Relaxed structures from a DFT study of the reaction Si-H* + SiH(NMe2)3 → Si-SiH(NMe2)2* + HNMe2 (ligand exchange on a hydrogen-ended surface) on Si(100)-(2×1), with one H on each dimer atom

They can include metastable forms and reference structures, such as a clean host or a free molecule. Learned potentials proposed many of the starting structures, and made any amorphous part.

A slab (C6H43N3Si57), relaxed in r2SCAN+rVV10 with the first 32 atoms held:
109
Lattice="10.8715 0 0 0 10.8715 0 0 0 30" pbc="T T F"
H 0.806 0.806 6.005
H 6.239 0.804 6
H 1.912 1.912 6.005
H 7.35 1.914 6
H 3.524 3.524 6.005
H 8.957 3.522 6
H 4.63 4.63 6.005
H 10.068 4.632 6
H 0.804 6.239 6
H 6.242 6.242 6.005
H 7.348 7.348 6.005
H 1.914 7.35 6
H 3.522 8.957 6
H 8.959 8.959 6.005
H 4.632 10.068 6
H 10.066 10.066 6.005
Si 0 0 6.928
Si 5.436 0 6.928
Si 2.718 2.718 6.928
Si 8.154 2.718 6.928
Si 0 5.436 6.928
Si 5.436 5.436 6.928
Si 2.718 8.154 6.928
Si 8.154 8.154 6.928
Si 4.077 1.359 8.287
Si 9.513 1.359 8.287
Si 1.359 4.077 8.287
Si 6.795 4.077 8.287
Si 4.077 6.795 8.287
Si 9.513 6.795 8.287
Si 1.359 9.513 8.287
Si 6.795 9.513 8.287
Si 8.13 0.025 9.643
Si 5.461 2.694 9.643
Si 10.847 2.742 9.643
Si 8.177 5.412 9.643
Si 2.696 5.457 9.643
Si 0.022 8.132 9.643
Si 5.413 8.176 9.643
Si 2.741 10.849 9.642
Si 1.358 1.359 10.915
Si 4.08 4.075 10.917
Si 6.795 6.793 10.917
Si 9.511 9.515 10.918
Si 6.798 1.361 11.087
Si 9.509 4.075 11.086
Si 1.357 6.793 11.081
Si 4.078 9.515 11.082
Si 10.869 0.004 12.233
Si 2.72 2.714 12.229
Si 5.44 5.431 12.234
Si 8.151 8.155 12.231
Si 5.437 0.002 12.484
Si 8.154 2.718 12.497
Si 10.868 5.434 12.482
Si 2.717 8.154 12.476
Si 9.593 1.283 13.738
Si 4.003 1.435 13.725
Si 1.436 3.999 13.715
Si 6.716 4.153 13.74
Si 4.15 6.719 13.714
Si 9.434 6.872 13.721
Si 6.87 9.439 13.724
Si 1.281 9.586 13.715
Si 2.217 0.496 14.935
Si 0.526 2.208 14.943
Si 4.913 3.23 14.945
Si 3.218 4.935 14.934
Si 7.642 5.955 14.945
Si 5.933 7.65 14.935
Si 10.368 8.658 14.939
Si 8.663 10.356 14.943
H 2.583 0.097 16.326
H 0.188 2.599 16.343
H 5.258 2.858 16.348
H 2.836 5.314 16.329
H 8.027 5.608 16.345
H 5.536 8.019 16.326
H 10.749 8.281 16.334
H 8.276 10.719 16.335
H 8.525 2.585 16.439
H 5.9 0.324 17.186
H 7.194 3.384 17.29
C 8.138 2.859 17.435
H 9.799 0.766 17.819
H 8.854 3.564 17.877
H 6.699 9.057 18.048
H 3.708 1.054 18.128
H 3.46 2.806 18.1
N 7.954 1.707 18.29
Si 6.42 0.942 18.443
C 9.202 1.089 18.685
C 3.89 1.977 18.68
N 5.309 2.165 18.891
H 5.325 4.272 18.967
C 6.849 9.163 19.124
H 9.012 0.215 19.307
H 9.818 1.794 19.26
H 7.897 8.902 19.345
N 6.51 10.504 19.546
H 3.342 1.917 19.63
C 5.63 3.401 19.566
H 6.214 8.423 19.627
H 6.703 3.466 19.745
H 5.115 3.475 20.534
C 6.645 10.721 20.969
H 6.331 0.863 21.226
H 7.679 10.585 21.322
H 6.014 10.02 21.529

A slab (C6H43N3Si57), relaxed in r2SCAN+rVV10 with the first 32 atoms held:
109
Lattice="10.8715 0 0 0 10.8715 0 0 0 30" pbc="T T F"
H 0.806 0.806 6.005
H 6.239 0.804 6
H 1.912 1.912 6.005
H 7.35 1.914 6
H 3.524 3.524 6.005
H 8.957 3.522 6
H 4.63 4.63 6.005
H 10.068 4.632 6
H 0.804 6.239 6
H 6.242 6.242 6.005
H 7.348 7.348 6.005
H 1.914 7.35 6
H 3.522 8.957 6
H 8.959 8.959 6.005
H 4.632 10.068 6
H 10.066 10.066 6.005
Si 0 0 6.928
Si 5.436 0 6.928
Si 2.718 2.718 6.928
Si 8.154 2.718 6.928
Si 0 5.436 6.928
Si 5.436 5.436 6.928
Si 2.718 8.154 6.928
Si 8.154 8.154 6.928
Si 4.077 1.359 8.287
Si 9.513 1.359 8.287
Si 1.359 4.077 8.287
Si 6.795 4.077 8.287
Si 4.077 6.795 8.287
Si 9.513 6.795 8.287
Si 1.359 9.513 8.287
Si 6.795 9.513 8.287
Si 8.13 0.024 9.644
Si 5.462 2.693 9.643
Si 10.847 2.741 9.643
Si 8.176 5.412 9.644
Si 2.695 5.457 9.642
Si 0.021 8.132 9.644
Si 5.413 8.177 9.643
Si 2.742 10.849 9.643
Si 1.357 1.358 10.916
Si 4.08 4.075 10.914
Si 6.796 6.796 10.918
Si 9.51 9.514 10.92
Si 6.799 1.36 11.088
Si 9.508 4.072 11.085
Si 1.357 6.793 11.079
Si 4.082 9.517 11.083
Si 10.867 0.004 12.235
Si 2.723 2.714 12.227
Si 5.438 5.433 12.23
Si 8.15 8.157 12.238
Si 5.443 0.002 12.491
Si 8.154 2.716 12.499
Si 10.866 5.433 12.479
Si 2.719 8.155 12.471
Si 9.592 1.279 13.746
Si 4.006 1.437 13.726
Si 1.435 3.999 13.71
Si 6.713 4.155 13.735
Si 4.151 6.723 13.709
Si 9.434 6.868 13.722
Si 6.875 9.44 13.74
Si 1.284 9.584 13.71
Si 2.221 0.492 14.93
Si 0.532 2.205 14.939
Si 4.904 3.244 14.941
Si 3.21 4.945 14.928
Si 7.64 5.951 14.946
Si 5.93 7.648 14.94
Si 10.377 8.65 14.936
Si 8.676 10.349 14.961
H 2.593 0.09 16.317
H 0.202 2.599 16.34
H 5.242 2.893 16.348
H 2.829 5.323 16.323
H 8.019 5.589 16.344
H 5.524 8.008 16.33
H 10.763 8.27 16.328
H 8.327 10.696 16.369
H 7.523 2.262 16.497
H 5.787 0.425 16.939
H 9.106 2.227 17.284
C 8.04 2.423 17.447
H 7.936 3.488 17.706
H 2.815 2.198 18.013
H 6.956 9.217 17.966
Si 5.946 0.848 18.364
H 4.515 4.019 18.442
N 7.511 1.543 18.463
H 3.194 0.568 18.597
C 3.331 1.63 18.803
N 4.738 1.958 18.868
H 5.94 8.232 19.028
C 6.566 9.132 18.982
C 4.984 3.348 19.178
H 6.054 3.552 19.188
N 5.81 10.316 19.333
H 9.298 1.35 19.551
C 8.241 1.599 19.712
H 7.422 8.979 19.657
H 2.826 1.858 19.752
H 8.206 2.595 20.179
H 4.577 3.608 20.165
H 7.826 0.879 20.42
C 5.252 10.269 20.665
H 4.542 9.437 20.766
H 4.727 0.327 20.885
H 6.03 10.127 21.43

A slab (C6H43N3Si57), relaxed in r2SCAN+rVV10 with the first 32 atoms held:
109
Lattice="10.8715 0 0 0 10.8715 0 0 0 30" pbc="T T F"
H 0.806 0.806 6.005
H 6.239 0.804 6
H 1.912 1.912 6.005
H 7.35 1.914 6
H 3.524 3.524 6.005
H 8.957 3.522 6
H 4.63 4.63 6.005
H 10.068 4.632 6
H 0.804 6.239 6
H 6.242 6.242 6.005
H 7.348 7.348 6.005
H 1.914 7.35 6
H 3.522 8.957 6
H 8.959 8.959 6.005
H 4.632 10.068 6
H 10.066 10.066 6.005
Si 0 0 6.928
Si 5.436 0 6.928
Si 2.718 2.718 6.928
Si 8.154 2.718 6.928
Si 0 5.436 6.928
Si 5.436 5.436 6.928
Si 2.718 8.154 6.928
Si 8.154 8.154 6.928
Si 4.077 1.359 8.287
Si 9.513 1.359 8.287
Si 1.359 4.077 8.287
Si 6.795 4.077 8.287
Si 4.077 6.795 8.287
Si 9.513 6.795 8.287
Si 1.359 9.513 8.287
Si 6.795 9.513 8.287
Si 8.13 0.024 9.645
Si 5.459 2.695 9.644
Si 10.848 2.741 9.643
Si 8.177 5.412 9.641
Si 2.695 5.459 9.645
Si 0.023 8.131 9.644
Si 5.412 8.178 9.643
Si 2.743 10.848 9.641
Si 1.363 1.359 10.914
Si 4.078 4.077 10.92
Si 6.794 6.793 10.914
Si 9.513 9.513 10.919
Si 6.793 1.359 11.087
Si 9.51 4.076 11.081
Si 1.36 6.797 11.085
Si 4.079 9.516 11.084
Si 0.006 0.002 12.228
Si 2.719 2.716 12.235
Si 5.438 5.437 12.235
Si 8.15 8.151 12.229
Si 5.435 0.002 12.491
Si 8.152 2.72 12.485
Si 10.869 5.435 12.479
Si 2.721 8.158 12.484
Si 9.592 1.282 13.716
Si 3.998 1.437 13.737
Si 1.431 4.002 13.719
Si 6.718 4.155 13.731
Si 4.157 6.725 13.724
Si 9.433 6.867 13.719
Si 6.873 9.434 13.724
Si 1.285 9.592 13.725
Si 0.501 2.216 14.942
Si 4.917 3.24 14.945
Si 3.216 4.94 14.935
Si 10.367 8.654 14.933
Si 8.671 10.361 14.926
Si 2.204 0.511 14.955
Si 7.649 5.943 14.95
Si 5.946 7.648 14.951
H 0.112 2.61 16.33
H 5.273 2.89 16.35
H 2.837 5.315 16.331
H 8.031 5.563 16.344
H 5.564 8.023 16.345
H 10.748 8.264 16.323
H 8.303 10.736 16.317
H 2.578 0.133 16.353
H 5.866 0.289 16.722
H 7.69 2.021 16.919
H 10.564 10.306 17.707
C 5.872 0.252 17.825
C 7.652 1.877 18.012
H 5.559 10.124 18.132
H 5.116 0.968 18.176
H 8.419 9.06 18.174
H 0.106 1.059 18.278
N 7.179 0.559 18.363
H 8.655 2.038 18.407
H 6.991 2.656 18.416
C 10.78 0.025 18.599
H 0.835 10.507 19.042
Si 8.142 10.204 19.09
N 9.681 10.813 19.535
H 8.308 7.772 20.339
N 7.244 9.575 20.403
H 9.997 1.776 20.563
H 6.057 0.395 20.701
C 9.892 0.696 20.751
C 7.602 8.299 20.984
H 6.718 7.66 21.109
C 6.291 10.321 21.192
H 10.804 0.363 21.262
H 5.357 9.757 21.316
H 9.052 0.551 21.433
H 8.071 8.414 21.972
H 6.674 10.542 22.199

A slab (C6H43N3Si57), relaxed in r2SCAN+rVV10 with the first 32 atoms held:
109
Lattice="10.8715 0 0 0 10.8715 0 0 0 30" pbc="T T F"
H 0.806 0.806 6.006
H 6.239 0.804 6
H 1.912 1.912 6.006
H 7.35 1.914 6
H 3.524 3.524 6.006
H 8.957 3.522 6
H 4.63 4.63 6.006
H 10.068 4.632 6
H 0.804 6.239 6
H 6.242 6.242 6.006
H 7.348 7.348 6.006
H 1.914 7.35 6
H 3.522 8.957 6
H 8.959 8.959 6.006
H 4.632 10.068 6
H 10.066 10.066 6.006
Si 0 0 6.928
Si 5.436 0 6.928
Si 2.718 2.718 6.928
Si 8.154 2.718 6.928
Si 0 5.436 6.928
Si 5.436 5.436 6.928
Si 2.718 8.154 6.928
Si 8.154 8.154 6.928
Si 4.077 1.359 8.287
Si 9.513 1.359 8.287
Si 1.359 4.077 8.287
Si 6.795 4.077 8.287
Si 4.077 6.795 8.287
Si 9.513 6.795 8.287
Si 1.359 9.513 8.287
Si 6.795 9.513 8.287
Si 8.129 0.023 9.644
Si 5.459 2.692 9.643
Si 10.849 2.742 9.644
Si 8.177 5.415 9.643
Si 2.695 5.458 9.643
Si 0.021 8.131 9.644
Si 5.413 8.179 9.644
Si 2.744 10.849 9.643
Si 1.364 1.361 10.916
Si 4.076 4.072 10.915
Si 6.796 6.798 10.918
Si 9.509 9.511 10.918
Si 6.792 1.356 11.087
Si 9.511 4.078 11.083
Si 1.358 6.795 11.082
Si 4.081 9.517 11.087
Si 0.003 0 12.224
Si 2.721 2.717 12.24
Si 5.436 5.432 12.224
Si 8.148 8.158 12.241
Si 5.437 0 12.5
Si 8.152 2.717 12.48
Si 10.87 5.437 12.484
Si 2.719 8.156 12.478
Si 9.59 1.281 13.711
Si 4.001 1.438 13.744
Si 1.432 4.003 13.726
Si 6.718 4.154 13.72
Si 4.155 6.718 13.708
Si 9.435 6.871 13.726
Si 6.87 9.434 13.749
Si 1.283 9.59 13.717
Si 2.199 0.508 14.944
Si 0.498 2.212 14.939
Si 4.925 3.243 14.948
Si 3.221 4.942 14.937
Si 7.648 5.937 14.943
Si 5.936 7.63 14.946
Si 10.37 8.66 14.94
Si 8.675 10.369 14.943
H 2.547 0.124 16.344
H 0.114 2.584 16.334
H 2.848 5.329 16.332
H 8.035 5.541 16.329
H 5.52 7.964 16.337
H 10.767 8.276 16.328
H 8.331 10.775 16.333
H 5.602 0.298 16.386
H 5.303 2.9 16.351
H 4.775 9.88 17.281
C 5.31 10.823 17.392
H 7.866 8.47 17.465
H 7.429 1.56 17.613
H 4.611 0.697 17.794
H 5.14 6.244 18.326
H 6.901 6.413 18.344
N 6.453 10.665 18.263
H 9.962 9.166 18.421
C 7.115 1.052 18.538
Si 7.159 9.133 18.602
C 5.987 6.664 18.885
N 5.86 8.1 19.019
H 6.443 1.737 19.072
H 3.758 8.178 19.132
H 8 0.891 19.152
C 9.782 9.473 19.453
H 10.119 10.516 19.559
C 4.646 8.504 19.692
N 8.385 9.308 19.787
H 4.61 9.589 19.789
H 6.023 6.164 19.862
H 10.416 8.857 20.105
H 4.576 8.066 20.698
C 8.066 9.66 21.152
H 7.008 9.476 21.352
H 8.272 10.719 21.372
H 8.652 9.058 21.858

A slab (C4H36N2Si57), relaxed in r2SCAN+rVV10 with the first 32 atoms held:
99
Lattice="10.8715 0 0 0 10.8715 0 0 0 30" pbc="T T F"
H 0.806 0.806 6.005
H 6.239 0.804 6
H 1.912 1.912 6.005
H 7.35 1.914 6
H 3.524 3.524 6.005
H 8.957 3.522 6
H 4.63 4.63 6.005
H 10.068 4.632 6
H 0.804 6.239 6
H 6.242 6.242 6.005
H 7.348 7.348 6.005
H 1.914 7.35 6
H 3.522 8.957 6
H 8.959 8.959 6.005
H 4.632 10.068 6
H 10.066 10.066 6.005
Si 0 0 6.928
Si 5.436 0 6.928
Si 2.718 2.718 6.928
Si 8.154 2.718 6.928
Si 0 5.436 6.928
Si 5.436 5.436 6.928
Si 2.718 8.154 6.928
Si 8.154 8.154 6.928
Si 4.077 1.359 8.287
Si 9.513 1.359 8.287
Si 1.359 4.077 8.287
Si 6.795 4.077 8.287
Si 4.077 6.795 8.287
Si 9.513 6.795 8.287
Si 1.359 9.513 8.287
Si 6.795 9.513 8.287
Si 8.13 0.024 9.645
Si 5.461 2.694 9.643
Si 10.847 2.742 9.644
Si 8.177 5.409 9.643
Si 2.694 5.459 9.643
Si 0.021 8.133 9.642
Si 5.415 8.176 9.644
Si 2.741 10.849 9.644
Si 1.357 1.359 10.917
Si 4.079 4.076 10.914
Si 6.797 6.791 10.917
Si 9.512 9.514 10.918
Si 6.796 1.362 11.087
Si 9.507 4.072 11.088
Si 1.355 6.795 11.08
Si 4.084 9.519 11.082
Si 10.864 0.008 12.236
Si 2.721 2.716 12.228
Si 5.436 5.433 12.232
Si 8.154 8.152 12.231
Si 5.446 0.002 12.492
Si 8.152 2.713 12.501
Si 10.864 5.437 12.481
Si 2.718 8.159 12.469
Si 9.577 1.264 13.749
Si 4.005 1.44 13.728
Si 1.429 3.999 13.708
Si 6.714 4.155 13.737
Si 4.147 6.727 13.708
Si 9.435 6.874 13.729
Si 6.892 9.441 13.725
Si 1.29 9.596 13.709
Si 2.216 0.507 14.938
Si 0.513 2.207 14.931
Si 4.902 3.248 14.944
Si 3.205 4.947 14.925
Si 7.632 5.958 14.944
Si 5.927 7.662 14.93
Si 10.388 8.664 14.934
Si 8.665 10.35 15.006
H 2.585 0.127 16.335
H 0.184 2.604 16.33
H 2.826 5.325 16.32
H 8.002 5.595 16.345
H 5.528 8.04 16.318
H 10.81 8.267 16.312
H 5.231 2.902 16.357
H 6.51 0.864 16.682
H 7.478 3.004 17.031
H 8.44 8.249 16.993
Si 7.801 0.22 17.078
H 9.185 3.422 17.243
C 8.338 2.886 17.692
N 8.628 1.484 17.894
C 8.036 8.409 17.993
H 7.202 7.708 18.128
N 7.606 9.776 18.157
H 10.682 1.677 18.371
H 8.103 3.38 18.645
H 8.819 8.142 18.717
C 9.756 1.238 18.765
H 9.912 0.164 18.885
H 6.698 0.197 19.541
C 6.998 10.023 19.452
H 6.108 9.396 19.595
H 9.58 1.669 19.76
H 7.699 9.804 20.269

A slab (C4H36N2Si57), relaxed in r2SCAN+rVV10 with the first 32 atoms held:
99
Lattice="10.8715 0 0 0 10.8715 0 0 0 30" pbc="T T F"
H 0.806 0.806 6.005
H 6.239 0.804 6
H 1.912 1.912 6.005
H 7.35 1.914 6
H 3.524 3.524 6.005
H 8.957 3.522 6
H 4.63 4.63 6.005
H 10.068 4.632 6
H 0.804 6.239 6
H 6.242 6.242 6.005
H 7.348 7.348 6.005
H 1.914 7.35 6
H 3.522 8.957 6
H 8.959 8.959 6.005
H 4.632 10.068 6
H 10.066 10.066 6.005
Si 0 0 6.928
Si 5.436 0 6.928
Si 2.718 2.718 6.928
Si 8.154 2.718 6.928
Si 0 5.436 6.928
Si 5.436 5.436 6.928
Si 2.718 8.154 6.928
Si 8.154 8.154 6.928
Si 4.077 1.359 8.287
Si 9.513 1.359 8.287
Si 1.359 4.077 8.287
Si 6.795 4.077 8.287
Si 4.077 6.795 8.287
Si 9.513 6.795 8.287
Si 1.359 9.513 8.287
Si 6.795 9.513 8.287
Si 8.129 0.023 9.644
Si 5.461 2.692 9.644
Si 10.849 2.742 9.642
Si 8.177 5.41 9.643
Si 2.695 5.458 9.642
Si 0.022 8.132 9.644
Si 5.412 8.18 9.642
Si 2.741 10.85 9.645
Si 1.357 1.361 10.919
Si 4.077 4.075 10.916
Si 6.795 6.797 10.911
Si 9.512 9.515 10.919
Si 6.794 1.355 11.089
Si 9.51 4.071 11.085
Si 1.36 6.796 11.081
Si 4.081 9.517 11.085
Si 10.862 0.011 12.235
Si 2.721 2.716 12.235
Si 5.435 5.44 12.224
Si 8.152 8.152 12.23
Si 8.155 2.707 12.491
Si 0 5.435 12.476
Si 2.719 8.159 12.478
Si 5.439 10.868 12.499
Si 9.572 1.262 13.75
Si 4.002 1.44 13.74
Si 1.429 3.998 13.717
Si 6.719 4.156 13.711
Si 4.153 6.722 13.717
Si 9.441 6.871 13.715
Si 6.883 9.427 13.735
Si 1.281 9.598 13.709
Si 2.198 0.512 14.943
Si 0.497 2.216 14.944
Si 4.924 3.254 14.935
Si 3.211 4.941 14.932
Si 7.657 5.934 14.932
Si 5.951 7.627 14.94
Si 10.363 8.671 14.919
Si 8.634 10.361 15.016
H 5.833 0.097 15.939
H 2.551 0.128 16.343
H 0.154 2.609 16.343
H 5.315 2.926 16.337
H 2.831 5.322 16.326
H 8.032 5.551 16.328
H 5.584 7.963 16.348
H 10.801 8.26 16.284
H 4.825 10.024 17.047
C 5.55 10.845 16.987
H 5.036 0.891 17.301
Si 8.343 10.808 17.338
H 8.92 1.294 17.583
N 6.707 10.574 17.807
H 9.688 7.717 18.123
H 7.973 8.174 18.147
H 0.528 9.55 18.295
N 9.296 9.788 18.335
H 10.821 0.327 18.591
C 8.954 8.4 18.571
C 10.621 10.145 18.792
C 6.356 10.453 19.212
H 5.663 9.615 19.362
H 5.864 0.491 19.583
H 8.915 8.185 19.647
H 7.246 10.274 19.814
H 10.717 9.979 19.874

A slab (C4H36N2Si57), relaxed in r2SCAN+rVV10 with the first 32 atoms held:
99
Lattice="10.8715 0 0 0 10.8715 0 0 0 30" pbc="T T F"
H 0.806 0.806 6.005
H 6.239 0.804 6
H 1.912 1.912 6.005
H 7.35 1.914 6
H 3.524 3.524 6.005
H 8.957 3.522 6
H 4.63 4.63 6.005
H 10.068 4.632 6
H 0.804 6.239 6
H 6.242 6.242 6.005
H 7.348 7.348 6.005
H 1.914 7.35 6
H 3.522 8.957 6
H 8.959 8.959 6.005
H 4.632 10.068 6
H 10.066 10.066 6.005
Si 0 0 6.928
Si 5.436 0 6.928
Si 2.718 2.718 6.928
Si 8.154 2.718 6.928
Si 0 5.436 6.928
Si 5.436 5.436 6.928
Si 2.718 8.154 6.928
Si 8.154 8.154 6.928
Si 4.077 1.359 8.287
Si 9.513 1.359 8.287
Si 1.359 4.077 8.287
Si 6.795 4.077 8.287
Si 4.077 6.795 8.287
Si 9.513 6.795 8.287
Si 1.359 9.513 8.287
Si 6.795 9.513 8.287
Si 8.13 0.024 9.646
Si 5.461 2.693 9.642
Si 10.848 2.741 9.644
Si 8.177 5.41 9.642
Si 2.694 5.46 9.644
Si 0.02 8.133 9.642
Si 5.413 8.177 9.644
Si 2.743 10.848 9.642
Si 1.361 1.359 10.915
Si 4.079 4.075 10.913
Si 6.796 6.792 10.915
Si 9.511 9.514 10.921
Si 6.794 1.36 11.089
Si 9.507 4.072 11.085
Si 1.355 6.798 11.081
Si 4.082 9.518 11.085
Si -0.001 0.006 12.232
Si 2.722 2.716 12.229
Si 5.437 5.432 12.228
Si 8.148 8.154 12.233
Si 5.441 0.001 12.497
Si 8.152 2.713 12.496
Si 10.865 5.437 12.477
Si 2.717 8.161 12.476
Si 9.585 1.268 13.735
Si 4 1.44 13.734
Si 1.43 4.002 13.706
Si 6.713 4.154 13.732
Si 4.152 6.724 13.706
Si 9.428 6.868 13.721
Si 6.885 9.439 13.735
Si 1.287 9.598 13.719
Si 2.203 0.519 14.948
Si 0.499 2.225 14.937
Si 4.907 3.248 14.945
Si 3.208 4.946 14.924
Si 7.635 5.95 14.947
Si 5.928 7.654 14.939
Si 10.372 8.657 14.928
Si 8.665 10.36 14.99
H 2.579 0.136 16.344
H 0.144 2.651 16.322
H 2.827 5.327 16.318
H 8.017 5.571 16.342
H 5.503 8.01 16.324
H 10.782 8.25 16.308
H 5.253 2.904 16.356
H 6.852 1.276 16.842
Si 7.899 0.248 17.07
H 8.612 8.418 17.483
H 10.56 10.402 17.585
N 9.172 1.078 17.879
N 7.098 9.822 17.87
H 0.396 1.074 18.079
H 7.1 7.728 18.085
C 10.409 0.406 18.221
C 7.783 8.582 18.176
H 8.039 2.786 18.325
H 5.429 0.093 18.421
H 9.791 3.002 18.451
H 5.204 9.213 18.542
C 8.967 2.3 18.631
C 5.921 10.03 18.692
H 8.192 8.573 19.197
H 10.42 0.067 19.268
H 8.919 2.117 19.714
H 6.164 10.065 19.764

A slab (C4H36N2Si57), relaxed in r2SCAN+rVV10 with the first 32 atoms held:
99
Lattice="10.8715 0 0 0 10.8715 0 0 0 30" pbc="T T F"
H 0.806 0.806 6.006
H 6.239 0.804 6
H 1.912 1.912 6.006
H 7.35 1.914 6
H 3.524 3.524 6.006
H 8.957 3.522 6
H 4.63 4.63 6.006
H 10.068 4.632 6
H 0.804 6.239 6
H 6.242 6.242 6.006
H 7.348 7.348 6.006
H 1.914 7.35 6
H 3.522 8.957 6
H 8.959 8.959 6.006
H 4.632 10.068 6
H 10.066 10.066 6.006
Si 0 0 6.928
Si 5.436 0 6.928
Si 2.718 2.718 6.928
Si 8.154 2.718 6.928
Si 0 5.436 6.928
Si 5.436 5.436 6.928
Si 2.718 8.154 6.928
Si 8.154 8.154 6.928
Si 4.077 1.359 8.287
Si 9.513 1.359 8.287
Si 1.359 4.077 8.287
Si 6.795 4.077 8.287
Si 4.077 6.795 8.287
Si 9.513 6.795 8.287
Si 1.359 9.513 8.287
Si 6.795 9.513 8.287
Si 8.13 0.024 9.645
Si 5.462 2.692 9.644
Si 10.847 2.741 9.643
Si 8.177 5.412 9.644
Si 2.695 5.459 9.642
Si 0.02 8.134 9.645
Si 5.413 8.178 9.643
Si 2.742 10.849 9.644
Si 1.357 1.358 10.915
Si 4.079 4.075 10.912
Si 6.796 6.797 10.915
Si 9.51 9.516 10.923
Si 6.797 1.357 11.09
Si 9.508 4.072 11.085
Si 1.358 6.796 11.08
Si 4.082 9.518 11.085
Si 10.868 0.007 12.238
Si 2.719 2.717 12.225
Si 5.436 5.435 12.225
Si 8.147 8.158 12.237
Si 8.156 2.71 12.496
Si 10.867 5.436 12.475
Si 2.718 8.159 12.475
Si 5.444 10.869 12.496
Si 9.588 1.272 13.749
Si 4 1.439 13.724
Si 1.43 4 13.709
Si 6.715 4.154 13.724
Si 4.154 6.724 13.709
Si 9.436 6.871 13.717
Si 6.882 9.438 13.749
Si 1.283 9.59 13.717
Si 2.209 0.508 14.936
Si 0.518 2.214 14.943
Si 4.905 3.25 14.931
Si 3.207 4.947 14.922
Si 7.646 5.945 14.936
Si 5.94 7.636 14.942
Si 10.363 8.663 14.928
Si 8.655 10.37 15.003
H 5.832 0.328 16.107
H 7.832 2.322 16.106
H 2.569 0.138 16.337
H 0.207 2.606 16.346
H 5.255 2.9 16.338
H 2.833 5.321 16.32
H 8.016 5.584 16.337
H 5.548 7.947 16.346
H 10.761 8.264 16.312
H 9.011 3.362 16.918
H 4.792 10.015 16.912
C 8.254 2.585 17.08
C 5.567 10.773 17.079
Si 8.324 10.699 17.312
H 5.121 0.706 17.681
N 8.838 1.422 17.712
H 7.446 3.028 17.681
N 6.729 10.188 17.711
H 9.213 9.809 18.101
H 10.298 2.471 18.797
H 5.68 8.718 18.783
C 9.498 1.74 18.964
C 6.41 9.519 18.958
H 9.941 0.844 19.398
H 7.306 9.073 19.39
H 8.803 2.172 19.699
H 5.975 10.207 19.697

A slab (C4H36N2Si57), relaxed in r2SCAN+rVV10 with the first 32 atoms held:
99
Lattice="10.8715 0 0 0 10.8715 0 0 0 30" pbc="T T F"
H 0.806 0.806 6.005
H 6.239 0.804 6
H 1.912 1.912 6.005
H 7.35 1.914 6
H 3.524 3.524 6.005
H 8.957 3.522 6
H 4.63 4.63 6.005
H 10.068 4.632 6
H 0.804 6.239 6
H 6.242 6.242 6.005
H 7.348 7.348 6.005
H 1.914 7.35 6
H 3.522 8.957 6
H 8.959 8.959 6.005
H 4.632 10.068 6
H 10.066 10.066 6.005
Si 0 0 6.928
Si 5.436 0 6.928
Si 2.718 2.718 6.928
Si 8.154 2.718 6.928
Si 0 5.436 6.928
Si 5.436 5.436 6.928
Si 2.718 8.154 6.928
Si 8.154 8.154 6.928
Si 4.077 1.359 8.287
Si 9.513 1.359 8.287
Si 1.359 4.077 8.287
Si 6.795 4.077 8.287
Si 4.077 6.795 8.287
Si 9.513 6.795 8.287
Si 1.359 9.513 8.287
Si 6.795 9.513 8.287
Si 8.131 0.023 9.644
Si 5.462 2.691 9.643
Si 10.848 2.741 9.643
Si 8.177 5.411 9.643
Si 2.695 5.459 9.642
Si 0.02 8.134 9.644
Si 5.412 8.178 9.643
Si 2.742 10.849 9.643
Si 1.357 1.358 10.916
Si 4.079 4.075 10.912
Si 6.796 6.797 10.915
Si 9.51 9.515 10.923
Si 6.797 1.357 11.089
Si 9.508 4.072 11.085
Si 1.358 6.796 11.079
Si 4.082 9.517 11.084
Si 10.867 0.007 12.238
Si 2.719 2.717 12.226
Si 5.436 5.435 12.225
Si 8.146 8.157 12.237
Si 8.156 2.71 12.496
Si 10.867 5.436 12.475
Si 2.718 8.159 12.476
Si 5.444 10.869 12.496
Si 9.587 1.272 13.749
Si 4 1.439 13.725
Si 1.43 4 13.709
Si 6.716 4.154 13.723
Si 4.154 6.724 13.709
Si 9.436 6.871 13.716
Si 6.881 9.437 13.748
Si 1.283 9.591 13.718
Si 2.208 0.51 14.937
Si 0.517 2.215 14.942
Si 4.905 3.25 14.931
Si 3.207 4.947 14.922
Si 7.647 5.944 14.935
Si 5.941 7.635 14.942
Si 10.362 8.663 14.928
Si 8.653 10.37 15.003
H 5.843 0.358 16.101
H 7.847 2.324 16.119
H 2.569 0.14 16.339
H 0.205 2.607 16.346
H 5.257 2.903 16.338
H 2.834 5.322 16.32
H 8.018 5.583 16.336
H 5.55 7.943 16.347
H 10.759 8.265 16.313
H 4.798 10.021 16.863
H 9.012 3.36 16.957
C 8.261 2.575 17.101
C 5.561 10.784 17.06
Si 8.318 10.692 17.313
H 5.093 0.703 17.664
N 8.853 1.407 17.716
H 7.446 3.002 17.703
N 6.715 10.204 17.709
H 9.194 9.787 18.1
H 10.32 2.449 18.797
H 5.649 8.734 18.762
C 6.379 9.53 18.949
C 9.524 1.713 18.966
H 9.976 0.813 19.384
H 7.268 9.079 19.389
H 8.837 2.135 19.713
H 5.94 10.217 19.686
